Relaxed point defects in Ag2SiMgTe4 (I-4)

Each is one defect in a periodic cell, named by the atoms that it adds and removes. Nearby atoms may have rearranged, and its site needn't be the most stable one. Unless it was free, the lattice is the bulk crystal's, which may come from another functional.

Mg in place of one Te atom (Ag12Mg7Si6Te23, charge -1, atomic moments summing to 0.5 μB), loosely relaxed in r2SCAN:
48
Lattice="-9.5762 3.1921 -6.1391 -3.1921 9.5762 6.1391 3.1921 9.5762 -6.1391" pbc="T T T"
Ag -5.628 12.231 -11.39
Mg -3.751 12.916 -9.52
Ag -6.249 9.964 -9.437
Ag -6.597 16.027 -8.843
Te -7.746 8.097 -7.949
Te -4.835 11.301 -7.476
Te -7.934 14.107 -7.501
Ag -9.431 9.593 -6.288
Si -6.653 6.534 -6.205
Ag -3.036 15.765 -6.159
Ag -3.028 9.523 -6.09
Si -6.361 12.708 -6.065
Ag -9.571 15.976 -6.093
Mg -8.828 5.309 -5.212
Te -4.959 7.925 -4.819
Te 1.372 7.964 -4.849
Te -1.431 11.319 -4.675
Te -7.83 17.711 -4.683
Te -7.885 11.271 -4.631
Te -4.926 14.242 -4.632
Ag -3.371 6.378 -3.155
Mg -0.092 9.51 -3.071
Mg -6.327 9.55 -3.082
Ag -3.218 12.713 -3.053
Ag -9.542 12.831 -3.048
Mg -6.464 15.931 -3.014
Te -4.875 4.525 -1.78
Te -4.606 17.423 -1.557
Te -1.807 8.005 -1.483
Te -1.68 14.454 -1.5
Te -7.944 8.001 -1.385
Te -10.886 11.01 -1.387
Te -4.697 11.039 -1.373
Te -8.219 14.562 -1.372
Te -1.42 1.677 -1.311
Si -3.173 3.215 -0.141
Si -3.21 15.915 -0.068
Si -9.416 9.521 0.045
Si -3.197 9.519 0.009
Ag -6.551 12.734 0.072
Te -1.433 4.616 1.413
Te -4.742 14.501 1.381
Te -4.58 7.977 1.491
Te -1.735 11.019 1.461
Te -8.145 11.046 1.646
Mg -3.203 12.853 3.017
Mg -2.976 6.302 3.103
Ag -6.166 9.607 3.116

Mg in place of one Ag atom (Ag11Mg7Si6Te24, charge +1), loosely relaxed in r2SCAN:
48
Lattice="-9.5762 3.1921 -6.1391 -3.1921 9.5762 6.1391 3.1921 9.5762 -6.1391" pbc="T T T"
Ag -6.391 9.576 -9.211
Mg -3.154 12.73 -9.179
Mg -6.387 15.951 -9.208
Te -7.862 7.868 -7.589
Te -4.92 11.28 -7.596
Te -7.867 14.239 -7.594
Si 0 12.732 -6.154
Si -6.38 6.415 -6.149
Ag -9.562 9.601 -6.133
Ag -3.186 9.567 -6.132
Ag 3.168 9.569 -6.128
Si -6.354 12.764 -6.133
Ag -3.182 15.937 -6.132
Si -6.417 19.157 -6.13
Te -7.849 4.897 -4.672
Te -4.901 7.849 -4.674
Te 1.478 7.841 -4.683
Te -7.86 11.326 -4.686
Te -1.485 11.306 -4.686
Te -4.903 14.248 -4.681
Te -7.87 17.677 -4.681
Ag -3.185 6.382 -3.075
Mg -0.028 9.548 -3.1
Mg -6.359 9.606 -3.097
Ag -9.581 12.781 -3.069
Ag -3.198 12.774 -3.072
Mg -6.391 15.96 -3.05
Ag -3.193 19.141 -3.074
Mg -0.028 15.993 -3.049
Te -1.718 1.702 -1.465
Te -8.106 8.106 -1.469
Te -1.728 8.09 -1.454
Te -11.043 11.066 -1.453
Te -4.654 11.059 -1.453
Te -1.734 14.485 -1.467
Te -4.656 17.439 -1.452
Te -4.634 4.664 -1.448
Te -8.13 14.485 -1.441
Si -3.193 9.575 -0.008
Ag -6.38 12.776 0.005
Ag -0.03 12.798 0.017
Si -3.197 15.955 -0.006
Te -4.678 8.107 1.438
Te -8.092 11.027 1.438
Te -1.719 4.669 1.464
Te -1.71 11.037 1.452
Te -4.673 14.494 1.451
Mg -3.19 12.769 3.052

Si in place of one Te atom (Ag12Mg6Si7Te23, charge -2), loosely relaxed in r2SCAN:
48
Lattice="-9.5762 3.1921 -6.1391 -3.1921 9.5762 6.1391 3.1921 9.5762 -6.1391" pbc="T T T"
Ag -6.403 9.618 -9.195
Te -7.814 7.851 -7.597
Te -4.881 11.325 -7.612
Te -7.83 14.271 -7.602
Si -6.384 12.754 -6.164
Ag -9.564 9.509 -6.141
Ag -3.223 9.563 -6.117
Ag -9.561 15.96 -6.111
Si -6.577 6.208 -5.973
Ag -9.349 3.419 -5.926
Te 1.525 7.903 -4.756
Te -4.932 7.825 -4.732
Te -7.852 11.283 -4.69
Te -1.48 11.291 -4.688
Te -4.92 14.244 -4.689
Te -7.852 17.709 -4.673
Si -7.866 4.915 -4.643
Mg -6.489 3.31 -3.272
Ag -9.417 6.202 -3.303
Ag -3.239 6.399 -3.073
Mg -6.384 9.489 -3.093
Mg 0.039 9.577 -3.083
Ag -3.206 12.764 -3.072
Ag -9.545 12.771 -3.044
Mg -6.421 15.943 -3.049
Te -8.198 8.025 -1.551
Te -4.705 4.629 -1.506
Te -1.711 8.095 -1.46
Te -4.686 11.034 -1.456
Te -1.721 14.482 -1.458
Te -4.649 17.427 -1.459
Te -1.711 1.712 -1.418
Te -11.046 11.072 -1.421
Te -8.129 14.51 -1.441
Ag -6.415 6.386 -0.091
Si -3.208 3.216 -0.022
Si -9.538 9.572 -0.023
Si -3.189 9.575 -0.014
Ag -6.442 12.778 -0.007
Si -3.188 15.962 0.016
Te -4.671 8.081 1.418
Te -1.737 4.642 1.496
Te -8.078 11.016 1.491
Te -1.732 11.037 1.477
Te -4.68 14.486 1.455
Mg -3.166 6.405 3.082
Ag -6.334 9.572 3.086
Mg -3.191 12.8 3.121

Si in place of one Te atom (Ag12Mg6Si7Te23, charge -1, atomic moments summing to 0.5 μB), loosely relaxed in r2SCAN:
48
Lattice="-9.5762 3.1921 -6.1391 -3.1921 9.5762 6.1391 3.1921 9.5762 -6.1391" pbc="T T T"
Mg -3.473 12.882 -9.345
Ag -6.413 9.601 -9.221
Te -7.864 7.87 -7.615
Te -4.922 11.284 -7.579
Te -7.812 14.272 -7.614
Si -0.005 12.743 -6.158
Si -6.531 6.297 -6.073
Ag -3.185 9.537 -6.124
Si -6.402 12.756 -6.142
Ag -9.553 15.95 -6.122
Ag -9.242 3.312 -5.96
Si -7.947 5.023 -4.77
Te 1.524 7.9 -4.751
Te -4.935 7.83 -4.726
Te -7.878 11.286 -4.687
Te -1.484 11.281 -4.682
Te -4.913 14.23 -4.687
Te -7.848 17.695 -4.672
Ag -9.325 6.253 -3.202
Ag -3.239 6.395 -3.075
Mg -6.38 9.53 -3.092
Mg 0.034 9.566 -3.069
Ag -3.208 12.758 -3.065
Mg -6.394 15.948 -3.052
Mg 0.004 15.942 -3.077
Ag -9.556 12.782 -3.046
Te -4.687 4.588 -1.533
Te -8.123 8.075 -1.464
Te -1.73 8.091 -1.461
Te -11.027 11.021 -1.469
Te -1.722 14.469 -1.451
Te -4.625 17.439 -1.483
Te -1.658 1.667 -1.383
Te -4.686 11.044 -1.442
Te -8.126 14.51 -1.445
Ag -6.358 6.337 -0.065
Ag -0.029 6.337 0.008
Si -9.549 9.582 0.007
Si -3.199 9.57 -0.006
Ag -6.431 12.774 0.012
Si -3.18 15.967 0.002
Te -4.687 8.094 1.441
Te -4.676 14.503 1.45
Te -1.711 4.594 1.496
Te -1.724 11.034 1.463
Te -8.16 11.106 1.52
Ag -6.352 9.65 3.06
Mg -3.208 12.776 3.086

Si in place of one Ag atom (Ag11Mg6Si7Te24, charge +3), relaxed in r2SCAN:
48
Lattice="-9.5762 3.1921 -6.1391 -3.1921 9.5762 6.1391 3.1921 9.5762 -6.1391" pbc="T T T"
Ag -6.386 9.59 -9.193
Si -6.379 15.956 -9.194
Mg -3.061 12.713 -9.101
Te -7.785 14.387 -7.684
Te -7.902 7.912 -7.598
Te -4.888 11.284 -7.594
Si 0.057 12.598 -6.159
Si -6.42 6.522 -6.134
Ag -3.176 9.54 -6.136
Ag -9.533 9.617 -6.107
Ag 3.151 9.57 -6.079
Si -6.234 12.828 -6.14
Si -6.528 19.126 -6.095
Te -7.877 11.469 -4.767
Te 1.481 7.812 -4.681
Te -1.503 11.304 -4.678
Te -4.9 7.858 -4.642
Te -4.877 14.32 -4.648
Te -7.92 17.623 -4.643
Te -7.968 4.981 -4.547
Mg -0.033 9.53 -3.159
Mg -6.398 9.671 -3.222
Ag -3.134 6.399 -3.08
Ag -9.614 12.813 -3.071
Ag -3.241 12.754 -3.059
Ag -3.199 19.102 -3.095
Mg -6.454 15.923 -2.954
Mg -0.043 16.018 -2.997
Te -8.186 8.001 -1.566
Te -1.663 1.634 -1.509
Te -4.705 11.023 -1.478
Te -1.759 14.476 -1.494
Te -4.667 17.429 -1.457
Te -4.5 4.664 -1.387
Te -1.681 8.082 -1.441
Te -11.056 11.102 -1.424
Te -8.244 14.459 -1.331
Ag -6.358 6.339 -0.026
Si -3.198 9.565 -0.047
Ag -6.374 12.769 0.008
Ag -0.055 12.823 -0.022
Si -3.208 15.946 -0.015
Te -4.676 8.077 1.396
Te -8.097 10.973 1.39
Te -1.699 11.037 1.388
Te -4.683 14.483 1.431
Te -1.56 4.573 1.561
Mg -3.172 12.769 2.999

Si in place of one Ag atom (Ag11Mg6Si7Te24, charge +2, atomic moments summing to 0.6 μB), relaxed in r2SCAN:
48
Lattice="-9.5762 3.1921 -6.1391 -3.1921 9.5762 6.1391 3.1921 9.5762 -6.1391" pbc="T T T"
Ag -6.385 9.576 -9.19
Si -6.386 15.955 -9.209
Mg -3.117 12.725 -9.13
Te -7.879 7.882 -7.589
Te -4.907 11.275 -7.584
Te -7.83 14.284 -7.622
Si 0.017 12.676 -6.171
Ag -3.17 15.921 -6.15
Si -6.389 6.457 -6.148
Ag -3.178 9.544 -6.131
Ag -9.529 9.621 -6.121
Ag 3.146 9.564 -6.099
Si -6.299 12.784 -6.122
Si -6.473 19.153 -6.095
Te 1.481 7.815 -4.676
Te -4.907 7.853 -4.657
Te -1.495 11.31 -4.688
Te -7.88 11.403 -4.698
Te -4.891 14.284 -4.664
Te -7.897 17.651 -4.658
Te -7.885 4.918 -4.637
Mg -6.39 9.63 -3.152
Ag -3.141 6.408 -3.087
Mg -0.027 9.545 -3.143
Ag -9.626 12.816 -3.06
Ag -3.229 12.76 -3.07
Ag -3.187 19.109 -3.084
Mg -6.42 15.943 -3.004
Mg -0.03 16.002 -3.023
Te -1.696 1.673 -1.49
Te -8.146 8.076 -1.486
Te -1.693 8.095 -1.45
Te -4.68 11.035 -1.47
Te -1.749 14.478 -1.487
Te -4.659 17.432 -1.454
Te -4.572 4.682 -1.439
Te -11.053 11.086 -1.43
Te -8.17 14.463 -1.391
Si -3.192 9.571 -0.032
Ag -6.374 12.758 0.012
Ag -0.036 12.818 -0.018
Si -3.201 15.947 -0.012
Te -4.669 8.088 1.411
Te -8.095 11.005 1.435
Te -1.707 11.05 1.408
Te -4.678 14.486 1.435
Te -1.66 4.641 1.475
Mg -3.183 12.77 3.026
